Relaxed structures from a DFT study of the intrinsic stacking fault on (111) in a random fcc Cu0.917Pd0.083 alloy

They can include metastable forms and reference structures, such as a clean host or a free molecule. Learned potentials proposed many of the starting structures, and made any amorphous part.

The alloy (Cu66Pd6), relaxed in r2SCAN:
72
Lattice="7.6581 -4.4214 0 0 8.8428 0 1.2764 0.7369 12.516" pbc="T T T"
Cu 7.638 -1.518 1.043
Cu 1.255 0.731 1.017
Cu 3.855 0.732 1.012
Cu 2.561 2.949 1.011
Cu 6.371 5.147 1.048
Pd 1.266 5.173 1.038
Cu 3.857 5.174 1.038
Cu 2.574 7.41 1.049
Cu 5.113 -1.495 1.051
Cu 6.355 0.708 1.083
Cu 5.091 2.962 1.08
Cu 7.643 2.985 1.077
Cu 7.616 -2.966 3.13
Cu 3.856 -0.759 3.114
Cu 6.381 -0.751 3.124
Pd 2.551 1.473 3.12
Cu 5.14 1.475 3.125
Cu 1.225 3.68 3.134
Cu 3.855 3.72 3.095
Cu 6.374 3.687 3.143
Cu 2.571 5.938 3.135
Cu 5.109 5.897 3.133
Cu 1.248 8.073 3.122
Cu 7.638 1.478 3.174
Cu 6.387 -2.212 5.21
Cu 2.516 -0.054 5.188
Cu 5.126 -0.012 5.162
Cu 7.624 -0.009 5.22
Cu 1.245 2.177 5.25
Cu 3.876 2.221 5.192
Cu 6.381 2.213 5.219
Pd 2.555 4.421 5.22
Cu 5.143 4.441 5.209
Cu 7.648 4.413 5.21
Cu 1.243 6.646 5.224
Cu 3.855 6.665 5.22
Pd 3.8 0.713 7.247
Cu 5.133 -1.495 7.294
Cu 7.662 -1.48 7.3
Cu 1.227 0.723 7.295
Cu 6.41 0.724 7.269
Cu 7.641 2.944 7.298
Cu 2.534 2.956 7.343
Cu 5.11 2.996 7.268
Cu 1.261 5.154 7.325
Cu 3.851 5.179 7.328
Cu 6.386 5.173 7.285
Cu 2.526 7.319 7.288
Cu 6.392 3.748 9.348
Cu 1.294 8.113 9.343
Cu 7.663 -2.947 9.387
Cu 3.826 -0.769 9.391
Cu 6.416 -0.767 9.383
Cu 2.521 1.475 9.408
Pd 5.143 1.499 9.428
Cu 7.708 1.453 9.35
Cu 1.278 3.671 9.391
Cu 3.818 3.726 9.384
Cu 2.555 5.899 9.39
Cu 5.115 5.913 9.38
Cu 1.282 5.103 11.445
Cu 3.84 5.172 11.438
Cu 2.587 7.402 11.446
Cu 5.108 -1.467 11.474
Cu 7.661 -1.496 11.476
Cu 3.822 0.738 11.503
Cu 6.396 0.677 11.517
Cu 1.287 0.763 11.477
Cu 2.555 2.949 11.469
Pd 7.652 2.941 11.472
Cu 5.075 2.989 11.51
Cu 6.363 5.193 11.474

The alloy (Cu66Pd6), relaxed in r2SCAN:
72
Lattice="7.6581 -4.4214 0 0 8.8428 0 -1.2764 0.7369 12.5226" pbc="T T T"
Cu 6.334 -0.691 1.018
Cu 1.324 3.721 1.025
Cu 3.838 3.684 1.048
Cu 0.004 5.92 1.023
Cu 5.067 5.906 1.047
Cu 3.828 -0.729 1.06
Pd 0.004 1.523 1.131
Cu 2.595 1.48 1.057
Cu 5.104 1.481 1.064
Cu 6.366 3.659 1.076
Cu 2.566 5.896 1.058
Cu 1.321 8.078 1.087
Cu 3.818 -2.198 3.136
Cu 2.559 0.01 3.149
Cu 5.057 0.022 3.149
Cu 3.828 2.219 3.139
Pd -0.008 4.416 3.134
Cu 2.585 4.42 3.132
Cu 5.09 4.417 3.101
Cu 1.303 6.642 3.144
Cu 6.308 -2.191 3.164
Cu 1.32 2.196 3.21
Cu 6.366 2.237 3.151
Cu 0.031 8.798 3.158
Cu 2.558 -1.449 5.204
Cu 5.075 -1.428 5.234
Cu 1.31 0.733 5.247
Cu 3.819 0.757 5.234
Cu 2.548 2.948 5.23
Cu 5.088 2.916 5.211
Cu 1.278 5.147 5.234
Pd 6.386 5.148 5.228
Cu 3.81 5.155 5.179
Cu 0.028 7.319 5.228
Cu 6.356 0.746 5.261
Cu 0.009 2.96 5.28
Cu 3.816 3.631 7.248
Cu 5.126 -2.89 7.302
Cu 1.266 -0.72 7.305
Cu 3.838 -0.691 7.319
Cu 6.378 -0.725 7.321
Cu 2.544 1.467 7.32
Cu 5.1 1.473 7.323
Cu 1.258 3.647 7.337
Cu 6.407 3.627 7.295
Cu -0.026 5.878 7.326
Pd 2.561 5.891 7.327
Cu 0.014 1.475 7.355
Pd 5.062 4.395 9.325
Cu 3.828 -2.165 9.44
Cu 6.394 -2.168 9.382
Cu 2.548 -0.011 9.393
Cu 5.107 0.01 9.399
Cu 1.269 2.188 9.415
Cu 3.796 2.164 9.391
Cu 6.394 2.174 9.409
Cu -0.003 4.421 9.399
Cu 2.502 4.385 9.433
Cu 1.265 6.631 9.431
Cu 0.039 8.813 9.368
Pd 6.416 -3.698 11.486
Cu 2.554 -1.467 11.496
Cu 5.091 -1.436 11.473
Cu 1.326 0.73 11.492
Cu 3.821 0.736 11.474
Cu 6.387 0.734 11.489
Cu 2.557 2.942 11.489
Cu 5.084 2.903 11.494
Cu 0.038 2.984 11.47
Cu 1.285 5.161 11.488
Cu 3.797 5.163 11.509
Cu 0.03 7.329 11.489

The alloy (Cu66Pd6), relaxed in r2SCAN:
72
Lattice="7.6581 -4.4214 0 0 8.8428 0 0 -1.4738 12.5301" pbc="T T T"
Cu 2.592 -1.514 1.044
Cu 5.117 -1.473 1.047
Cu 7.648 -1.44 1.027
Cu 3.892 0.73 1.045
Cu 6.388 0.725 1.034
Cu 2.595 2.989 1.027
Cu 5.113 2.951 1.033
Cu 6.355 -3.672 1.069
Pd 1.338 0.73 1.05
Cu 7.653 2.899 1.061
Cu 1.285 5.149 1.051
Cu 3.84 5.163 1.051
Cu 7.632 -4.424 3.131
Cu 3.844 -2.202 3.138
Cu 6.345 -2.182 3.144
Cu 5.098 0.007 3.136
Cu 7.634 0.056 3.139
Cu 3.858 2.219 3.12
Cu 6.358 2.207 3.098
Cu 5.114 4.433 3.136
Cu 2.591 4.465 3.136
Cu 1.305 6.626 3.103
Cu 2.582 -0.028 3.184
Pd 1.271 2.269 3.21
Cu 6.368 -3.637 5.222
Cu 2.586 -1.48 5.233
Cu 5.093 -1.453 5.234
Cu 3.815 0.739 5.219
Cu 6.356 0.708 5.211
Cu 5.085 2.947 5.184
Cu 1.304 5.114 5.215
Cu 3.844 5.183 5.206
Pd 0.007 7.356 5.217
Cu 7.62 -1.446 5.29
Cu 1.288 0.75 5.283
Cu 2.569 2.955 5.266
Cu 5.079 1.416 7.241
Cu 5.12 -2.902 7.313
Cu 7.654 -2.93 7.324
Cu 1.288 -0.736 7.346
Cu 3.814 -0.743 7.316
Cu 6.366 -0.733 7.335
Cu 2.532 1.441 7.337
Cu 1.251 3.677 7.337
Pd 3.843 3.687 7.348
Cu 6.405 3.742 7.295
Cu 0.018 5.84 7.291
Cu 2.538 5.913 7.3
Pd 6.318 2.18 9.315
Cu 3.827 -2.228 9.384
Cu 6.381 -2.204 9.405
Cu 5.061 -0.053 9.402
Cu 0.004 0.045 9.373
Cu 2.537 -0.021 9.409
Cu 1.269 2.214 9.403
Cu 3.765 2.171 9.444
Cu 0.005 4.388 9.415
Cu 2.536 4.426 9.445
Cu 1.304 6.605 9.364
Cu 5.11 4.469 9.452
Cu 2.606 -1.503 11.447
Cu 6.372 -3.649 11.495
Cu 5.109 -1.49 11.48
Cu 3.824 0.718 11.493
Cu 6.354 0.686 11.495
Cu 1.296 0.78 11.459
Cu 0.004 2.948 11.486
Cu 5.055 2.948 11.508
Pd 7.647 2.937 11.458
Cu 2.547 2.952 11.497
Cu 1.292 5.124 11.499
Cu 3.836 5.156 11.499

The alloy (Cu66Pd6), relaxed in r2SCAN:
72
Lattice="7.6581 -4.4214 0 0 8.8428 0 1.2764 0.7369 12.5142" pbc="T T T"
Cu 5.1 -1.469 1.049
Cu 7.626 -1.444 1.007
Cu 3.902 0.742 1.042
Cu 6.398 0.732 1.046
Cu 2.619 2.989 1.009
Cu 5.131 2.95 1.048
Cu 1.282 5.174 1.016
Cu 2.575 7.35 1.044
Pd 1.331 0.78 1.118
Cu 7.657 2.914 1.075
Cu 3.825 5.169 1.053
Cu 6.336 5.175 1.075
Cu 7.582 -2.944 3.138
Cu 3.829 -0.726 3.13
Cu 6.343 -0.729 3.126
Cu 5.146 1.477 3.131
Cu 7.653 1.489 3.134
Pd 1.289 3.675 3.134
Cu 3.888 3.693 3.125
Cu 6.394 3.684 3.135
Cu 2.566 5.923 3.128
Cu 5.08 5.908 3.132
Cu 1.284 8.063 3.142
Cu 2.668 1.486 3.16
Cu 5.095 -1.458 5.199
Pd 1.279 0.742 5.209
Cu 3.877 0.738 5.237
Cu 6.383 0.74 5.227
Cu 5.101 2.936 5.213
Cu 7.645 2.907 5.218
Cu 3.803 5.143 5.195
Cu 6.339 5.146 5.189
Cu 2.576 7.331 5.229
Cu 7.609 -1.442 5.259
Cu 2.589 2.971 5.269
Cu 1.268 5.168 5.257
Cu 6.362 3.626 7.247
Cu 7.672 -2.902 7.31
Cu 3.812 -0.712 7.306
Cu 6.382 -0.697 7.326
Cu 2.565 1.477 7.347
Cu 5.099 1.465 7.318
Cu 7.649 1.47 7.324
Cu 3.811 3.65 7.326
Cu 1.274 3.692 7.311
Cu 2.52 5.884 7.32
Pd 5.099 5.89 7.324
Cu 1.293 8.064 7.295
Pd 7.601 4.392 9.335
Cu 6.372 -2.169 9.44
Cu 2.58 -0.018 9.373
Cu 5.098 -0.011 9.396
Cu 7.656 0.003 9.394
Cu 3.818 2.194 9.405
Cu 6.346 2.157 9.394
Cu 1.28 2.255 9.375
Cu 2.544 4.424 9.388
Cu 5.044 4.386 9.43
Cu 1.281 6.6 9.4
Cu 3.807 6.64 9.427
Cu 5.101 -1.471 11.491
Cu 7.637 -1.438 11.481
Pd 1.275 0.743 11.485
Cu 3.879 0.729 11.466
Cu 6.389 0.725 11.475
Cu 5.113 2.937 11.478
Cu 7.64 2.899 11.497
Cu 2.576 2.995 11.454
Cu 1.277 5.162 11.466
Cu 3.824 5.169 11.475
Cu 6.329 5.162 11.508
Cu 2.566 7.344 11.481

The alloy (Cu66Pd6), relaxed in r2SCAN:
72
Lattice="7.6581 -4.4214 0 0 8.8428 0 -1.2764 0.7369 12.5233" pbc="T T T"
Cu 5.102 -1.47 1.049
Cu 3.892 0.742 1.046
Cu 6.395 0.736 1.045
Cu 5.126 2.948 1.036
Cu -0.038 2.976 0.994
Cu 2.617 2.981 1.009
Cu 1.28 5.18 1.009
Cu 2.579 7.348 1.037
Pd 1.327 0.775 1.102
Cu 3.83 5.165 1.056
Cu 6.34 5.177 1.066
Cu 0 7.338 1.066
Cu 5.103 -2.945 3.132
Cu 3.84 -0.733 3.119
Cu 6.346 -0.722 3.124
Cu -0.051 1.484 3.131
Cu 5.118 1.474 3.122
Pd 1.276 3.677 3.104
Cu 3.874 3.678 3.121
Cu 6.37 3.675 3.097
Cu -0.014 5.92 3.132
Cu 2.581 5.913 3.12
Cu 1.312 8.067 3.132
Cu 2.608 1.451 3.193
Cu 3.851 -2.199 5.183
Cu 6.378 -2.163 5.207
Pd 0.006 -0.003 5.215
Cu 2.597 -0.024 5.239
Cu 5.107 0.006 5.215
Cu 3.836 2.19 5.214
Cu 6.356 2.183 5.21
Cu -0.008 4.437 5.246
Cu 2.57 4.411 5.204
Cu 5.073 4.419 5.21
Cu 1.291 6.596 5.189
Cu 1.302 2.228 5.26
Cu 5.149 -2.92 7.252
Cu 1.275 -0.725 7.346
Cu 3.859 -0.713 7.32
Cu 6.383 -0.714 7.307
Cu 2.541 1.445 7.316
Cu -0.006 1.49 7.341
Cu 5.098 1.468 7.315
Cu 3.799 3.612 7.255
Cu 1.251 3.651 7.321
Cu 6.369 3.661 7.297
Cu -0.035 5.907 7.308
Pd 2.564 5.887 7.334
Pd 5.034 4.406 9.333
Cu 3.822 -2.163 9.443
Cu 6.378 -2.16 9.367
Cu 2.552 -0.014 9.406
Cu 5.103 0.012 9.4
Cu 1.262 2.195 9.406
Cu 3.789 2.159 9.395
Cu 6.382 2.188 9.4
Cu -0.011 4.435 9.386
Cu 2.482 4.385 9.44
Cu 1.253 6.637 9.44
Cu 0.02 8.829 9.372
Pd 6.375 -3.675 11.479
Cu 5.081 -1.434 11.481
Cu 1.324 0.728 11.465
Cu 3.834 0.729 11.487
Cu 6.38 0.745 11.468
Cu 2.558 2.936 11.483
Cu 5.086 2.903 11.495
Cu 0.02 2.999 11.45
Cu 1.268 5.168 11.488
Cu 3.772 5.164 11.513
Cu 0.01 7.348 11.483
Cu 2.55 7.369 11.499

The alloy (Cu66Pd6), relaxed in r2SCAN:
72
Lattice="7.6581 -4.4214 0 0 8.8428 0 0 -1.4738 12.5268" pbc="T T T"
Cu 2.575 -1.496 1.034
Cu 5.099 -1.468 1.038
Cu 7.618 -1.447 0.993
Cu 3.89 0.748 1.046
Cu 5.128 2.948 1.03
Cu 2.616 2.981 0.997
Cu 1.281 5.177 1.004
Cu 3.829 5.167 1.044
Cu 6.338 -3.666 1.066
Cu 6.395 0.736 1.053
Pd 1.323 0.774 1.117
Cu 0.004 7.333 1.072
Cu 5.095 -2.934 3.123
Cu 7.598 -2.933 3.141
Cu 1.312 -0.78 3.148
Cu 3.832 -0.73 3.111
Cu 6.339 -0.726 3.122
Cu 5.118 1.48 3.125
Cu 7.651 1.495 3.136
Pd 1.28 3.676 3.101
Cu 3.872 3.684 3.105
Cu 6.374 3.676 3.092
Cu 2.577 5.914 3.116
Cu 2.612 1.462 3.194
Cu 3.83 -2.182 5.175
Cu 6.35 -2.177 5.222
Pd 0.005 -0.003 5.217
Cu 2.593 0.003 5.232
Cu 5.089 0.01 5.196
Cu 7.639 -0.007 5.224
Cu 3.833 2.22 5.215
Cu 6.372 2.18 5.197
Cu 2.556 4.416 5.2
Cu 5.088 4.423 5.164
Cu 1.305 6.585 5.219
Cu 1.291 2.226 5.255
Cu 6.373 0.695 7.248
Cu 5.105 2.93 7.238
Cu 6.4 -3.684 7.339
Cu 7.643 -1.493 7.306
Cu 2.545 -1.436 7.298
Cu 5.108 -1.442 7.297
Cu 1.302 0.746 7.339
Cu 3.838 0.749 7.314
Cu 2.53 2.925 7.31
Cu 1.234 5.133 7.307
Pd 3.821 5.165 7.301
Cu 0.025 7.341 7.294
Pd 6.332 2.177 9.343
Cu 3.827 -2.197 9.431
Cu 6.367 -2.217 9.394
Cu 0.011 0.029 9.373
Cu 2.552 0.002 9.404
Cu 5.074 -0.047 9.399
Cu 7.656 -0.041 9.392
Cu 1.26 2.216 9.397
Cu 3.769 2.215 9.388
Cu 2.527 4.413 9.426
Cu 5.085 4.439 9.437
Cu 1.316 6.619 9.365
Cu 6.357 -3.655 11.48
Cu 2.6 -1.471 11.48
Cu 5.114 -1.478 11.496
Cu 7.652 -1.473 11.471
Cu 3.841 0.738 11.472
Cu 6.369 0.686 11.508
Cu 1.296 0.781 11.46
Cu 5.052 2.95 11.509
Pd 7.657 2.949 11.491
Cu 2.549 2.954 11.48
Cu 1.288 5.131 11.479
Cu 3.821 5.159 11.492

The alloy (Cu66Pd6), relaxed in r2SCAN:
72
Lattice="7.6581 -4.4214 0 0 8.8428 0 1.2764 0.7369 12.5152" pbc="T T T"
Cu 5.092 -1.47 1.045
Cu 7.609 -1.455 1.003
Cu 5.12 2.946 1.036
Cu 2.597 2.977 1.019
Cu 1.274 5.171 1.012
Cu 2.57 7.345 1.039
Cu 3.878 0.735 1.056
Cu 6.386 0.729 1.06
Pd 1.302 0.756 1.098
Cu 7.656 2.908 1.065
Cu 3.82 5.166 1.051
Cu 6.334 5.173 1.061
Cu 7.597 -2.939 3.138
Cu 3.831 -0.733 3.123
Cu 6.334 -0.725 3.127
Cu 5.109 1.479 3.126
Cu 7.642 1.496 3.136
Pd 1.267 3.678 3.118
Cu 3.863 3.682 3.112
Cu 6.369 3.673 3.09
Cu 2.575 5.912 3.119
Cu 5.094 5.903 3.123
Cu 1.308 8.059 3.143
Cu 2.598 1.457 3.186
Cu 6.358 -2.169 5.212
Cu 2.592 -0.001 5.227
Cu 5.099 0.017 5.209
Cu 7.633 0.01 5.241
Cu 3.836 2.219 5.216
Cu 6.367 2.179 5.2
Cu 2.559 4.417 5.208
Cu 5.091 4.417 5.164
Pd 7.666 4.412 5.215
Cu 1.305 6.584 5.212
Cu 3.837 6.659 5.18
Cu 1.291 2.225 5.259
Cu 7.655 -1.456 7.295
Cu 5.119 -1.423 7.295
Cu 1.295 0.743 7.333
Cu 3.835 0.742 7.291
Cu 6.38 0.739 7.3
Cu 2.545 2.923 7.303
Cu 5.119 2.912 7.263
Cu 7.681 2.896 7.287
Cu 1.255 5.144 7.302
Pd 3.844 5.162 7.302
Cu 6.403 5.207 7.292
Cu 2.547 7.391 7.282
Cu 7.65 -2.887 9.344
Cu 1.316 8.063 9.341
Cu 3.826 -0.734 9.376
Cu 6.375 -0.719 9.384
Cu 5.093 1.445 9.378
Cu 7.675 1.433 9.386
Cu 2.57 1.474 9.354
Cu 1.277 3.68 9.384
Cu 3.802 3.661 9.411
Pd 6.392 3.69 9.389
Cu 2.544 5.89 9.41
Cu 5.104 5.953 9.421
Pd 1.236 0.714 11.424
Cu 5.094 -1.461 11.48
Cu 7.619 -1.442 11.464
Cu 3.861 0.731 11.456
Cu 6.379 0.734 11.475
Cu 5.092 2.929 11.507
Cu 7.652 2.883 11.508
Cu 2.557 2.975 11.456
Cu 1.271 5.148 11.469
Cu 3.825 5.158 11.467
Cu 6.324 5.179 11.514
Cu 2.569 7.334 11.472
